Relaxed structures: Fm-3m Li2Se(110) on I-42d AgInS2(101)

3 cells of Li2Se(110) on 2 of AgInS2(101), with [001] along [010]; the film is strained by +0.3% and −1.3% in the plane and +0.3% along its normal. The learned potential PET-MAD placed the film on the substrate, for up to three pairs of terminations. DFT then relaxed up to 6 Å on each side of the interface, with the rest of the substrate held and the rest of the film rigid, and the same atoms of each slab alone.

The interface (20 Ag, 20 In, 54 Li, 40 S and 27 Se atoms), relaxed in r2SCAN+rVV10:
161
Lattice="5.8769 0 0 0 12.673 0 0 0 57.6" pbc="T T F"
S 1.857 1.02 7.119
S 4.795 7.356 7.119
Ag 3.044 5.902 7.734
Ag 0.106 12.238 7.734
Ag 0.291 2.361 8.472
Ag 3.229 8.698 8.472
S 1.327 4.72 8.851
S 4.266 11.057 8.851
In 2.853 0.431 9.259
In 5.792 6.768 9.259
S 4.291 2.314 10.061
S 1.353 8.65 10.061
In 2.939 4.29 10.707
In 0.001 10.626 10.707
S 4.428 6.169 11.271
S 1.49 12.505 11.271
Ag 0 1.772 11.988
Ag 2.938 8.108 11.988
S 1.529 3.696 12.639
S 4.468 10.033 12.639
Ag 0 5.621 13.29
Ag 2.938 11.958 13.29
S 4.408 1.238 13.994
S 1.469 7.574 13.994
In 2.938 3.134 14.591
In 0 9.471 14.591
S 4.348 5.059 15.242
S 1.409 11.396 15.242
In 0 0.647 15.893
In 2.938 6.984 15.893
S 1.469 2.544 16.49
S 4.408 8.881 16.49
Ag 0 4.497 17.195
Ag 2.938 10.833 17.195
S 4.468 0.085 17.845
S 1.529 6.422 17.845
Ag 2.938 2.01 18.496
Ag 0 8.347 18.496
S 4.408 3.963 19.2
S 1.469 10.299 19.2
In 2.938 5.86 19.798
In 0 12.196 19.798
S 1.409 1.448 20.449
S 4.348 7.785 20.449
In 0 3.373 21.1
In 2.938 9.709 21.1
S 1.469 5.27 21.697
S 4.408 11.606 21.697
Ag 2.938 0.886 22.401
Ag 0 7.222 22.401
S 4.468 2.811 23.052
S 1.529 9.147 23.052
Ag 2.938 4.735 23.703
Ag 0 11.072 23.703
S 1.469 0.352 24.407
S 4.408 6.688 24.407
In 0 2.248 25.005
In 2.938 8.585 25.005
S 1.409 4.173 25.656
S 4.348 10.51 25.656
In 0 6.098 26.306
In 2.938 12.435 26.306
S 1.517 7.986 26.893
S 4.49 1.552 26.975
Ag 0.365 10.184 27.272
Ag 2.825 3.339 27.638
S 4.181 5.495 27.972
S 1.66 11.999 28.442
Ag 3.363 7.799 28.773
Ag 5.399 0.828 29.372
S 1.071 2.87 29.405
S 4.942 9.627 29.444
In 5.527 4.841 29.908
S 1.337 6.6 30.099
In 3.146 11.176 30.273
In 0.357 8.537 31.262
S 3.788 0.654 31.397
In 2.34 2.744 31.494
S 3.91 4.63 31.756
S 2.668 9.357 31.887
Li 2.444 6.485 32.21
Li 4.97 0.731 33.532
Se 0.747 2.689 33.526
Li 1.997 0.416 33.609
Se 0.187 7.286 33.599
Li 5.173 4.864 33.718
Li 4.482 9.45 33.709
Se 0.273 11.307 33.733
Li 1.614 9.349 34.007
Se 3.435 0.773 35.722
Li 2.055 2.926 35.663
Se 3.515 4.995 35.727
Li 1.928 7.017 35.729
Li 4.895 2.846 35.825
Li 4.774 7.172 35.831
Li 4.82 11.345 35.834
Li 1.841 11.382 35.827
Se 3.288 9.23 35.864
Se 0.514 2.886 37.843
Li 2.006 4.987 37.846
Li 1.961 0.791 37.865
Li 4.891 0.779 37.884
Li 4.91 4.994 37.868
Se 0.476 7.103 37.856
Li 1.889 9.221 37.935
Li 4.861 9.227 37.904
Se 0.453 11.346 37.922
Se 3.417 0.775 39.997
Li 1.948 2.887 39.997
Li 4.886 2.887 39.997
Se 3.417 5 39.997
Li 1.948 7.112 39.997
Li 4.886 7.112 39.997
Se 3.417 9.224 39.997
Li 1.948 11.336 39.997
Li 4.886 11.336 39.997
Li 1.948 0.775 42.109
Li 4.886 0.775 42.109
Se 0.478 2.887 42.109
Li 1.948 5 42.109
Li 4.886 5 42.109
Se 0.478 7.112 42.109
Li 1.948 9.224 42.109
Li 4.886 9.224 42.109
Se 0.478 11.336 42.109
Se 3.417 0.775 44.222
Li 1.948 2.887 44.222
Li 4.886 2.887 44.222
Se 3.417 5 44.222
Li 1.948 7.112 44.222
Li 4.886 7.112 44.222
Se 3.417 9.224 44.222
Li 1.948 11.336 44.222
Li 4.886 11.336 44.222
Li 1.942 0.777 46.321
Li 4.891 0.774 46.32
Se 0.476 2.887 46.306
Li 1.942 5.001 46.321
Li 4.891 4.999 46.32
Se 0.476 7.111 46.306
Li 1.942 9.225 46.321
Li 4.891 9.223 46.32
Se 0.476 11.336 46.306
Li 1.914 2.887 48.427
Li 4.899 2.886 48.422
Li 1.914 7.112 48.427
Li 4.899 7.111 48.422
Li 1.914 11.336 48.427
Li 4.899 11.335 48.422
Se 3.413 0.775 48.457
Se 3.413 4.999 48.457
Se 3.413 9.223 48.457
Li 1.781 0.774 50.406
Li 5.038 0.776 50.408
Li 1.781 4.998 50.406
Li 5.038 5 50.408
Li 1.781 9.223 50.406
Li 5.038 9.225 50.408
Se 0.471 2.885 50.519
Se 0.471 7.109 50.519
Se 0.471 11.333 50.519

The strained slab of Fm-3m Li2Se(110) alone (54 Li and 27 Se atoms), relaxed in r2SCAN+rVV10:
81
Lattice="5.8769 0 0 0 12.673 0 0 0 30.24" pbc="T T F"
Se 0.482 2.885 6.712
Se 0.479 7.11 6.713
Se 0.48 11.334 6.713
Li 1.785 0.776 6.847
Li 5.036 0.774 6.816
Li 1.791 5 6.831
Li 5.041 4.998 6.827
Li 1.79 9.223 6.837
Li 5.041 9.225 6.826
Se 3.422 0.773 8.775
Li 1.932 2.889 8.802
Li 4.911 2.885 8.806
Se 3.422 4.997 8.775
Li 1.933 7.108 8.802
Li 4.908 7.109 8.805
Se 3.421 9.222 8.777
Li 1.932 11.334 8.804
Li 4.908 11.335 8.804
Li 1.95 0.773 10.91
Li 4.897 0.774 10.912
Se 0.486 2.886 10.923
Li 1.95 4.998 10.912
Li 4.897 5 10.909
Se 0.485 7.11 10.923
Li 1.948 9.222 10.912
Li 4.896 9.223 10.909
Se 0.485 11.335 10.924
Se 3.425 0.774 13.006
Li 1.956 2.886 13.006
Li 4.895 2.886 13.006
Se 3.425 4.998 13.006
Li 1.956 7.11 13.006
Li 4.895 7.11 13.006
Se 3.425 9.223 13.006
Li 1.956 11.335 13.006
Li 4.895 11.335 13.006
Li 1.956 0.774 15.118
Li 4.895 0.774 15.118
Se 0.487 2.886 15.118
Li 1.956 4.998 15.118
Li 4.895 4.998 15.118
Se 0.487 7.11 15.118
Li 1.956 9.223 15.118
Li 4.895 9.223 15.118
Se 0.487 11.335 15.118
Se 3.425 0.774 17.231
Li 1.956 2.886 17.231
Li 4.895 2.886 17.231
Se 3.425 4.998 17.231
Li 1.956 7.11 17.231
Li 4.895 7.11 17.231
Se 3.425 9.223 17.231
Li 1.956 11.335 17.231
Li 4.895 11.335 17.231
Li 1.95 0.775 19.33
Li 4.899 0.773 19.329
Se 0.485 2.885 19.315
Li 1.95 5 19.33
Li 4.899 4.997 19.329
Se 0.485 7.11 19.315
Li 1.95 9.224 19.33
Li 4.899 9.222 19.329
Se 0.485 11.334 19.315
Li 1.923 2.886 21.436
Li 4.908 2.885 21.431
Li 1.923 7.11 21.436
Li 4.908 7.109 21.431
Li 1.923 11.335 21.436
Li 4.908 11.333 21.431
Se 3.421 0.773 21.466
Se 3.421 4.998 21.466
Se 3.421 9.222 21.466
Li 1.79 0.773 23.415
Li 5.047 0.775 23.417
Li 1.79 4.997 23.415
Li 5.047 4.999 23.417
Li 1.79 9.221 23.415
Li 5.047 9.223 23.417
Se 0.48 2.883 23.528
Se 0.48 7.108 23.528
Se 0.48 11.332 23.528

The interface (20 Ag, 20 In, 54 Li, 40 S and 27 Se atoms), relaxed in r2SCAN+rVV10:
161
Lattice="5.8769 0 0 0 12.673 0 0 0 57.6" pbc="T T F"
S 1.343 4.84 6.98
S 4.282 11.176 6.98
S 4.412 2.443 7.885
S 1.473 8.779 7.885
In 3.315 0.31 8.183
In 0.377 6.646 8.183
In 2.949 4.234 8.698
In 0.01 10.57 8.698
S 4.25 6.24 9.493
S 1.311 12.576 9.493
Ag 5.675 1.953 10.002
Ag 2.737 8.29 10.002
S 1.563 3.679 10.714
S 4.501 10.016 10.714
Ag 0.02 5.591 11.333
Ag 2.958 11.927 11.333
S 4.408 1.238 12.085
S 1.469 7.574 12.085
In 2.938 3.134 12.682
In 0 9.471 12.682
S 4.348 5.059 13.333
S 1.409 11.396 13.333
In 0 0.647 13.984
In 2.938 6.984 13.984
S 1.469 2.544 14.582
S 4.408 8.881 14.582
Ag 0 4.497 15.286
Ag 2.938 10.833 15.286
S 4.468 0.085 15.937
S 1.529 6.422 15.937
Ag 2.938 2.01 16.587
Ag 0 8.347 16.587
S 4.408 3.963 17.292
S 1.469 10.299 17.292
In 2.938 5.86 17.889
In 0 12.196 17.889
S 1.409 1.448 18.54
S 4.348 7.785 18.54
In 0 3.373 19.191
In 2.938 9.709 19.191
S 1.469 5.27 19.788
S 4.408 11.606 19.788
Ag 2.938 0.886 20.493
Ag 0 7.222 20.493
S 4.468 2.811 21.143
S 1.529 9.147 21.143
Ag 2.938 4.735 21.794
Ag 0 11.072 21.794
S 1.469 0.352 22.498
S 4.408 6.688 22.498
In 0 2.248 23.096
In 2.938 8.585 23.096
S 1.409 4.173 23.747
S 4.348 10.51 23.747
In 0 6.098 24.398
In 2.938 12.435 24.398
S 4.408 1.658 24.995
S 1.469 7.995 24.995
Ag 2.938 3.611 25.699
Ag 0 9.948 25.699
S 4.468 5.536 26.35
S 1.529 11.872 26.35
Ag 5.802 1.061 27.025
Ag 2.945 7.451 27.022
S 1.529 2.986 27.7
S 4.323 9.466 27.666
In 0.105 4.938 28.19
In 2.864 11.326 28.38
S 1.219 7.022 28.848
S 4.481 0.437 29.08
In 3.098 2.432 29.545
In 5.623 8.894 29.679
S 4.537 4.374 30.091
Ag 3.097 6.392 30.243
S 1.255 10.833 30.224
Ag 0.198 0.444 31.18
Ag 0.524 3.549 31.477
S 4.241 8.127 31.546
S 2.354 1.925 31.785
Ag 2.111 9.192 31.973
Li 4.295 2.536 33.517
Li 4.838 7.028 33.615
Se 0.2 4.829 33.808
Li 4.718 10.96 33.844
Se 5.861 0.485 33.874
Li 1.406 2.611 33.946
Li 1.703 6.854 33.909
Se 0.504 9.066 33.992
Li 1.593 11.28 33.992
Li 1.644 0.563 35.94
Se 3.111 2.659 35.875
Li 4.644 4.739 35.854
Li 1.704 4.781 35.891
Se 3.271 6.886 35.863
Se 3.207 11.114 35.921
Li 4.554 0.568 35.965
Li 1.853 8.993 36.037
Li 4.737 8.981 35.965
Se 0.232 0.557 38.039
Li 1.701 2.671 38.028
Li 4.63 2.678 38.009
Se 0.247 4.771 38.018
Li 1.743 6.863 38.013
Li 4.679 6.867 38.024
Li 1.716 11.122 38.041
Li 4.673 11.111 38.041
Se 0.272 8.992 38.059
Li 1.722 0.549 40.144
Li 4.66 0.549 40.144
Se 3.191 2.661 40.144
Li 1.722 4.773 40.144
Li 4.66 4.773 40.144
Se 3.191 6.886 40.144
Li 1.722 8.998 40.144
Li 4.66 8.998 40.144
Se 3.191 11.11 40.144
Se 0.253 0.549 42.257
Li 1.722 2.661 42.257
Li 4.66 2.661 42.257
Se 0.253 4.773 42.257
Li 1.722 6.886 42.257
Li 4.66 6.886 42.257
Se 0.253 8.998 42.257
Li 1.722 11.11 42.257
Li 4.66 11.11 42.257
Li 1.722 0.549 44.369
Li 4.66 0.549 44.369
Se 3.191 2.661 44.369
Li 1.722 4.773 44.369
Li 4.66 4.773 44.369
Se 3.191 6.886 44.369
Li 1.722 8.998 44.369
Li 4.66 8.998 44.369
Se 3.191 11.11 44.369
Se 0.25 0.549 46.453
Li 1.716 2.663 46.468
Li 4.665 2.66 46.468
Se 0.25 4.773 46.453
Li 1.716 6.887 46.468
Li 4.665 6.885 46.468
Se 0.25 8.997 46.453
Li 1.716 11.111 46.468
Li 4.665 11.109 46.468
Li 1.688 0.549 48.574
Li 4.673 0.548 48.569
Se 3.187 2.661 48.604
Li 1.688 4.773 48.574
Li 4.673 4.772 48.569
Se 3.187 6.885 48.604
Li 1.688 8.998 48.574
Li 4.673 8.996 48.569
Se 3.187 11.109 48.604
Li 1.555 2.66 50.554
Li 4.812 2.662 50.555
Li 1.555 6.885 50.554
Li 4.812 6.886 50.555
Li 1.555 11.109 50.554
Li 4.812 11.111 50.555
Se 0.245 0.546 50.666
Se 0.245 4.771 50.666
Se 0.245 8.995 50.666
